Relaxed structures: PtTeS on GaGeTe

In the stack, the two sheets are strained by up to about 3% to share a cell.

The stack (Ga14Ge14Pt9S9Te23), relaxed in r2SCAN+rVV10:
69
Lattice="10.994 0 0 5.497 9.5211 0 0 0 28.307" pbc="T T F"
Te 10.995 6.347 7.044
Te 4.714 0.904 7.053
Te 11.783 2.266 7.052
Te 7.856 3.629 7.052
Te 3.925 4.987 7.052
Te 7.067 7.705 7.051
Te 14.134 9.07 7.052
Ga 2.358 0.446 8.268
Ga 9.429 1.817 8.268
Ga 5.499 3.174 8.273
Ga 12.561 4.538 8.268
Ga 8.646 5.895 8.268
Ga 4.707 7.256 8.267
Ga 11.778 8.608 8.269
Ge 2.36 0.455 10.704
Ge 9.422 1.815 10.704
Ge 5.498 3.174 10.704
Ge 12.569 4.534 10.704
Ge 8.638 5.891 10.704
Ge 4.713 7.25 10.701
Ge 11.778 8.616 10.706
Ge 7.069 1.362 11.469
Ge 3.144 2.72 11.468
Ge 10.212 4.08 11.469
Ge 6.282 5.441 11.467
Ge 13.352 6.803 11.47
Ge 9.421 8.159 11.471
Ge 5.497 9.519 11.462
Ga 7.059 1.365 13.905
Ga 3.157 2.725 13.903
Ga 10.211 4.095 13.906
Ga 6.282 5.433 13.901
Ga 13.343 6.795 13.909
Ga 9.431 8.153 13.911
Ga 5.495 9.51 13.896
Te 4.711 0.902 15.128
Te 11.793 2.265 15.081
Te 7.856 3.636 15.122
Te 3.932 4.986 15.131
Te 11.001 6.348 15.141
Te 7.06 7.692 15.111
Te 14.122 9.077 15.103
S 3.966 2.296 18.601
S 7.636 2.267 18.606
S 11.287 2.286 18.631
S 5.813 5.465 18.593
S 9.464 5.459 18.6
S 13.126 5.463 18.598
S 11.304 8.631 18.595
S 14.983 8.627 18.62
S 7.65 8.652 18.614
Pt 5.805 3.345 19.844
Pt 7.638 6.522 19.849
Pt 11.299 6.517 19.848
Pt 0.312 0.171 19.873
Pt 3.979 0.178 19.854
Pt 7.639 0.163 19.855
Pt 2.137 3.348 19.857
Pt 9.46 3.344 19.862
Pt 3.975 6.512 19.851
Te 2.153 1.235 21.369
Te 5.816 1.234 21.362
Te 9.465 1.226 21.369
Te 3.977 4.396 21.361
Te 7.626 4.411 21.363
Te 11.295 4.407 21.365
Te 5.806 7.565 21.366
Te 9.472 7.582 21.362
Te 13.135 7.563 21.363
